Relaxed structures from a DFT study of H2S adsorbed on bare amorphous Al2O3

They can include metastable forms and reference structures, such as a clean host or a free molecule. Learned potentials proposed many of the starting structures, and made any amorphous part.

A slab (Al36H8O57S), relaxed in r2SCAN+rVV10 with the first 52 atoms held:
102
Lattice="10.3634 0 0 -0.0736 10.699 0 0 0 27" pbc="T T F"
H 0.559 4.656 5
H 9.607 0.713 5.199
H 5.632 10.403 5.731
O 0.467 5.129 5.829
O 9.748 10.666 5.761
H 9.216 6.821 6.071
O 5.081 10.394 6.52
H 5.85 3.325 6.611
H 1.074 0.032 6.696
O 8.667 6.339 6.703
O 9.895 2.857 6.856
O 7.309 9.059 6.923
O 7.394 1.112 7.008
O 5.21 2.731 7.013
O 2.407 3.369 7.13
Al 9.449 4.684 7.081
Al 1.776 5.05 7.104
O 2.843 6.349 7.106
Al 8.641 10.293 7.097
O 1.708 0.529 7.281
Al 1.059 2.227 7.485
Al 5.694 1.061 7.626
O 7.882 4.029 7.639
O 9.609 8.793 7.656
Al 8.473 2.212 7.85
Al 5.698 9.097 7.78
Al 8.071 7.673 7.858
O 3.776 9.044 8.201
Al 3.864 3.176 8.336
O 0.419 4.942 8.326
O 9.387 0.712 8.424
Al 3.141 7.388 8.432
O 4.031 1.361 8.509
O 6.329 7.542 8.528
Al 2.936 10.63 8.5
O 5.972 10.427 8.972
Al 6.879 4.149 9.114
O 0.801 2.328 9.245
O 5.134 4.168 9.174
Al 10.305 8.272 9.16
O 1.593 7.613 9.329
O 9.011 7.104 9.36
O 7.605 2.534 9.503
O 2.728 4.054 9.619
Al 0.226 0.58 9.739
O 4.096 6.629 9.674
Al 0.954 4.024 9.782
O 1.936 10.629 9.955
O 7.274 5.504 10.122
Al 5.875 6.843 10.183
O 9.971 9.604 10.252
Al 4.009 4.947 10.604
Al 5.882 10.112 10.679
Al 8.943 6.035 10.778
Al 8.092 1.834 10.998
O 10.147 4.617 10.991
Al 1.824 7.175 11.055
O 6.286 8.396 11.149
O 9.774 1.367 11.179
O 7.24 0.376 11.477
O 0.095 7.342 11.496
O 2.462 5.626 11.612
O 5.213 5.945 11.645
O 4.391 10.535 11.551
O 4.553 3.489 11.722
Al 2.517 10.348 11.704
Al 10.082 9.019 11.923
O 2.526 8.505 11.957
O 2.332 1.483 12.238
O 7.576 2.807 12.418
Al 0.579 1.367 12.534
O 8.518 5.795 12.498
O 0.757 10.305 12.562
Al 3.481 2.628 12.85
Al 6.901 8.347 12.828
O 8.535 9.061 12.772
Al 5.914 3.272 12.857
Al 9.899 4.645 12.865
Al 7.79 10.631 13.136
O -0.006 2.889 13.186
Al 4.844 0.043 13.33
Al 2.395 5.383 13.375
Al 5.135 6.055 13.366
O 4.991 1.808 13.524
O 6.273 9.867 13.597
O 0.712 5.598 13.766
Al 2.69 8.359 13.783
Al 8.722 2.642 13.867
O 2.928 3.859 13.887
O 6.09 4.652 13.933
O 3.54 6.689 13.899
O 6.452 7.083 13.862
O 3.418 9.918 13.954
Al 7.742 5.748 14.149
O 8.693 0.976 14.165
O 8.71 4.234 14.473
O 1.218 8.107 14.62
Al 0.095 6.868 14.874
O 8.786 6.813 15.085
H 10.071 4.655 16.279
H 1.651 4.824 16.457
S 0.57 5.502 16.894

A slab (Al36H8O57S), relaxed in r2SCAN+rVV10 with the first 52 atoms held:
102
Lattice="10.3634 0 0 -0.0736 10.699 0 0 0 27" pbc="T T F"
H 0.559 4.656 5
H 9.607 0.713 5.199
H 5.632 10.403 5.731
O 0.467 5.129 5.829
O 9.748 10.666 5.761
H 9.216 6.821 6.071
O 5.081 10.394 6.52
H 5.85 3.325 6.611
H 1.074 0.032 6.696
O 8.667 6.339 6.703
O 9.895 2.857 6.856
O 7.309 9.059 6.923
O 7.394 1.112 7.008
O 5.21 2.731 7.013
O 2.407 3.369 7.13
Al 9.449 4.684 7.081
Al 1.776 5.05 7.104
O 2.843 6.349 7.106
Al 8.641 10.293 7.097
O 1.708 0.529 7.281
Al 1.059 2.227 7.485
Al 5.694 1.061 7.626
O 7.882 4.029 7.639
O 9.609 8.793 7.656
Al 8.473 2.212 7.85
Al 5.698 9.097 7.78
Al 8.071 7.673 7.858
O 3.776 9.044 8.201
Al 3.864 3.176 8.336
O 0.419 4.942 8.326
O 9.387 0.712 8.424
Al 3.141 7.388 8.432
O 4.031 1.361 8.509
O 6.329 7.542 8.528
Al 2.936 10.63 8.5
O 5.972 10.427 8.972
Al 6.879 4.149 9.114
O 0.801 2.328 9.245
O 5.134 4.168 9.174
Al 10.305 8.272 9.16
O 1.593 7.613 9.329
O 9.011 7.104 9.36
O 7.605 2.534 9.503
O 2.728 4.054 9.619
Al 0.226 0.58 9.739
O 4.096 6.629 9.674
Al 0.954 4.024 9.782
O 1.936 10.629 9.955
O 7.274 5.504 10.122
Al 5.875 6.843 10.183
O 9.971 9.604 10.252
Al 4.009 4.947 10.604
Al 5.882 10.112 10.68
Al 8.943 6.034 10.777
Al 8.092 1.835 10.999
O 10.147 4.617 10.991
Al 1.823 7.175 11.055
O 6.286 8.396 11.149
O 9.774 1.367 11.18
O 7.24 0.378 11.479
O 0.094 7.342 11.497
O 2.462 5.627 11.611
O 5.213 5.945 11.645
O 4.39 10.534 11.55
O 4.554 3.488 11.72
Al 2.517 10.348 11.704
Al 10.081 9.02 11.923
O 2.525 8.505 11.957
O 2.333 1.484 12.236
O 7.577 2.808 12.42
Al 0.58 1.368 12.533
O 8.517 5.793 12.497
O 0.757 10.306 12.562
Al 3.482 2.628 12.848
Al 6.9 8.348 12.828
O 8.534 9.063 12.773
Al 5.914 3.272 12.857
Al 9.899 4.645 12.865
Al 7.788 10.632 13.139
O -0.007 2.888 13.189
Al 4.843 0.043 13.33
Al 2.395 5.383 13.375
Al 5.134 6.055 13.366
O 4.991 1.808 13.523
O 6.272 9.867 13.598
O 0.712 5.598 13.766
Al 2.69 8.359 13.783
Al 8.721 2.641 13.87
O 2.929 3.859 13.884
O 6.09 4.652 13.932
O 3.539 6.69 13.898
O 6.451 7.083 13.861
O 3.416 9.919 13.952
Al 7.74 5.749 14.147
O 8.686 0.977 14.171
O 8.71 4.234 14.477
O 1.218 8.107 14.621
Al 0.094 6.868 14.876
O 8.784 6.816 15.079
H 10.037 4.654 16.237
H 1.614 4.802 16.478
S 0.526 5.485 16.89

A slab (Al36H8O57S), relaxed in r2SCAN+rVV10 with the first 52 atoms held:
102
Lattice="10.3634 0 0 -0.0736 10.699 0 0 0 27" pbc="T T F"
H 0.559 4.656 5
H 9.607 0.713 5.199
H 5.632 10.403 5.731
O 0.467 5.129 5.829
O 9.748 10.666 5.761
H 9.216 6.821 6.071
O 5.081 10.394 6.52
H 5.85 3.325 6.611
H 1.074 0.032 6.696
O 8.667 6.339 6.703
O 9.895 2.857 6.856
O 7.309 9.059 6.923
O 7.394 1.112 7.008
O 5.21 2.731 7.013
O 2.407 3.369 7.13
Al 9.449 4.684 7.081
Al 1.776 5.05 7.104
O 2.843 6.349 7.106
Al 8.641 10.293 7.097
O 1.708 0.529 7.281
Al 1.059 2.227 7.485
Al 5.694 1.061 7.626
O 7.882 4.029 7.639
O 9.609 8.793 7.656
Al 8.473 2.212 7.85
Al 5.698 9.097 7.78
Al 8.071 7.673 7.858
O 3.776 9.044 8.201
Al 3.864 3.176 8.336
O 0.419 4.942 8.326
O 9.387 0.712 8.424
Al 3.141 7.388 8.432
O 4.031 1.361 8.509
O 6.329 7.542 8.528
Al 2.936 10.63 8.5
O 5.972 10.427 8.972
Al 6.879 4.149 9.114
O 0.801 2.328 9.245
O 5.134 4.168 9.174
Al 10.305 8.272 9.16
O 1.593 7.613 9.329
O 9.011 7.104 9.36
O 7.605 2.534 9.503
O 2.728 4.054 9.619
Al 0.226 0.58 9.739
O 4.096 6.629 9.674
Al 0.954 4.024 9.782
O 1.936 10.629 9.955
O 7.274 5.504 10.122
Al 5.875 6.843 10.183
O 9.971 9.604 10.252
Al 4.009 4.947 10.604
Al 5.865 10.119 10.677
Al 8.943 6.021 10.762
Al 8.112 1.841 10.998
O 10.129 4.616 10.984
Al 1.885 7.189 11.058
O 9.785 1.359 11.172
O 6.249 8.403 11.167
O 7.28 0.345 11.407
O 0.158 7.331 11.515
O 2.475 5.625 11.625
O 5.22 5.927 11.643
O 4.392 10.562 11.584
O 4.538 3.453 11.72
Al 2.488 10.376 11.691
Al 10.107 8.991 11.891
O 2.606 8.52 11.959
O 2.262 1.441 12.337
O 7.55 2.712 12.481
O 8.53 5.867 12.483
O 0.785 10.234 12.542
Al 0.433 1.283 12.677
O 8.556 8.988 12.732
Al 6.891 8.36 12.836
Al 3.439 2.604 12.856
Al 5.891 3.242 12.867
Al 9.881 4.632 12.877
Al 7.909 10.612 13.008
O 0.005 2.933 13.194
Al 4.878 0.038 13.355
Al 2.388 5.372 13.394
Al 5.119 6.043 13.365
O 4.964 1.804 13.567
O 6.383 9.951 13.606
O 9.134 0.891 13.809
O 0.704 5.611 13.784
Al 2.745 8.356 13.786
Al 8.737 2.615 13.947
O 2.962 3.866 13.89
O 6.077 4.641 13.939
O 3.536 6.677 13.909
O 6.43 7.089 13.861
Al 7.74 5.771 14.122
O 3.572 9.829 14.087
O 8.709 4.283 14.38
Al 0.006 7.005 14.596
O 1.224 8.153 14.576
O 8.777 6.853 15.077
H 6.413 3.148 15.677
H 6.572 1.189 15.821
S 7.364 2.256 16.032

A slab (Al36H8O57S), relaxed in r2SCAN+rVV10 with the first 52 atoms held:
102
Lattice="10.3634 0 0 -0.0736 10.699 0 0 0 27" pbc="T T F"
H 0.559 4.656 5
H 9.607 0.713 5.199
H 5.632 10.403 5.731
O 0.467 5.129 5.829
O 9.748 10.666 5.761
H 9.216 6.821 6.071
O 5.081 10.394 6.52
H 5.85 3.325 6.611
H 1.074 0.032 6.696
O 8.667 6.339 6.703
O 9.895 2.857 6.856
O 7.309 9.059 6.923
O 7.394 1.112 7.008
O 5.21 2.731 7.013
O 2.407 3.369 7.13
Al 9.449 4.684 7.081
Al 1.776 5.05 7.104
O 2.843 6.349 7.106
Al 8.641 10.293 7.097
O 1.708 0.529 7.281
Al 1.059 2.227 7.485
Al 5.694 1.061 7.626
O 7.882 4.029 7.639
O 9.609 8.793 7.656
Al 8.473 2.212 7.85
Al 5.698 9.097 7.78
Al 8.071 7.673 7.858
O 3.776 9.044 8.201
Al 3.864 3.176 8.336
O 0.419 4.942 8.326
O 9.387 0.712 8.424
Al 3.141 7.388 8.432
O 4.031 1.361 8.509
O 6.329 7.542 8.528
Al 2.936 10.63 8.5
O 5.972 10.427 8.972
Al 6.879 4.149 9.114
O 0.801 2.328 9.245
O 5.134 4.168 9.174
Al 10.305 8.272 9.16
O 1.593 7.613 9.329
O 9.011 7.104 9.36
O 7.605 2.534 9.503
O 2.728 4.054 9.619
Al 0.226 0.58 9.739
O 4.096 6.629 9.674
Al 0.954 4.024 9.782
O 1.936 10.629 9.955
O 7.274 5.504 10.122
Al 5.875 6.843 10.183
O 9.971 9.604 10.252
Al 4.009 4.947 10.604
Al 5.887 10.116 10.676
Al 8.963 6.043 10.773
Al 8.097 1.834 10.997
O 10.149 4.612 11.005
Al 1.828 7.17 11.046
O 6.288 8.395 11.142
O 9.778 1.381 11.175
O 7.248 0.373 11.478
O 0.096 7.328 11.47
O 4.399 10.543 11.542
O 2.455 5.629 11.633
O 4.583 3.475 11.682
O 5.207 5.962 11.657
Al 2.524 10.365 11.684
O 2.539 8.524 11.9
Al 10.113 9.002 11.954
O 2.345 1.508 12.207
O 7.587 2.809 12.415
Al 0.599 1.387 12.512
O 8.534 5.838 12.498
O 0.77 10.332 12.538
Al 3.5 2.638 12.819
Al 5.919 3.252 12.833
Al 6.901 8.336 12.809
O 8.539 9.05 12.788
Al 9.909 4.649 12.886
Al 7.785 10.625 13.135
O -0.002 2.882 13.202
Al 4.84 0.039 13.322
Al 2.378 5.393 13.41
Al 5.092 6.067 13.375
O 5.001 1.802 13.505
O 6.266 9.847 13.59
Al 2.645 8.386 13.72
O 3.014 3.894 13.848
O 0.699 5.562 13.847
Al 8.732 2.635 13.881
O 6.074 4.652 13.899
O 3.513 6.734 13.901
O 6.465 7.071 13.876
O 3.398 9.928 13.928
Al 7.668 5.66 14.049
O 8.642 0.976 14.192
O 1.069 8.156 14.345
O 8.691 4.252 14.424
Al 0.271 6.821 15.06
O 8.801 6.78 15.071
H 8.405 7.37 15.717
S 0.894 6.343 17.129
H 1.745 7.38 17.181

A slab (Al36H8O57S), relaxed in r2SCAN+rVV10 with the first 52 atoms held:
102
Lattice="10.3634 0 0 -0.0736 10.699 0 0 0 27" pbc="T T F"
H 0.559 4.656 5
H 9.607 0.713 5.199
H 5.632 10.403 5.731
O 0.467 5.129 5.829
O 9.748 10.666 5.761
H 9.216 6.821 6.071
O 5.081 10.394 6.52
H 5.85 3.325 6.611
H 1.074 0.032 6.696
O 8.667 6.339 6.703
O 9.895 2.857 6.856
O 7.309 9.059 6.923
O 7.394 1.112 7.008
O 5.21 2.731 7.013
O 2.407 3.369 7.13
Al 9.449 4.684 7.081
Al 1.776 5.05 7.104
O 2.843 6.349 7.106
Al 8.641 10.293 7.097
O 1.708 0.529 7.281
Al 1.059 2.227 7.485
Al 5.694 1.061 7.626
O 7.882 4.029 7.639
O 9.609 8.793 7.656
Al 8.473 2.212 7.85
Al 5.698 9.097 7.78
Al 8.071 7.673 7.858
O 3.776 9.044 8.201
Al 3.864 3.176 8.336
O 0.419 4.942 8.326
O 9.387 0.712 8.424
Al 3.141 7.388 8.432
O 4.031 1.361 8.509
O 6.329 7.542 8.528
Al 2.936 10.63 8.5
O 5.972 10.427 8.972
Al 6.879 4.149 9.114
O 0.801 2.328 9.245
O 5.134 4.168 9.174
Al 10.305 8.272 9.16
O 1.593 7.613 9.329
O 9.011 7.104 9.36
O 7.605 2.534 9.503
O 2.728 4.054 9.619
Al 0.226 0.58 9.739
O 4.096 6.629 9.674
Al 0.954 4.024 9.782
O 1.936 10.629 9.955
O 7.274 5.504 10.122
Al 5.875 6.843 10.183
O 9.971 9.604 10.252
Al 4.009 4.947 10.604
Al 5.886 10.117 10.675
Al 8.964 6.044 10.774
Al 8.097 1.836 10.997
O 10.148 4.61 11.004
Al 1.826 7.169 11.046
O 6.288 8.396 11.14
O 9.777 1.383 11.174
O 7.247 0.375 11.48
O 0.093 7.325 11.468
O 4.399 10.545 11.54
O 2.455 5.628 11.633
O 4.583 3.477 11.683
O 5.207 5.963 11.658
Al 2.524 10.365 11.686
O 2.534 8.524 11.898
Al 10.116 9.001 11.958
O 2.345 1.512 12.203
O 7.587 2.813 12.415
Al 0.6 1.39 12.508
O 8.533 5.833 12.498
O 0.768 10.337 12.536
Al 3.5 2.64 12.819
Al 5.919 3.255 12.834
Al 6.899 8.338 12.806
O 8.538 9.051 12.791
Al 9.909 4.645 12.883
Al 7.782 10.627 13.137
O -0.006 2.879 13.205
Al 4.838 0.041 13.32
Al 2.38 5.394 13.411
Al 5.092 6.072 13.377
O 5.001 1.803 13.505
O 6.263 9.846 13.589
Al 2.638 8.388 13.719
O 3.014 3.894 13.85
O 0.699 5.557 13.842
Al 8.727 2.635 13.883
O 6.074 4.654 13.9
O 3.512 6.739 13.896
O 6.47 7.073 13.876
O 3.388 9.934 13.917
Al 7.669 5.66 14.051
O 8.628 0.978 14.201
O 1.051 8.161 14.322
O 8.691 4.252 14.431
Al 0.273 6.819 15.048
O 8.803 6.777 15.077
H 8.397 7.433 15.651
S 1.044 6.42 17.077
H 0.364 5.269 17.216
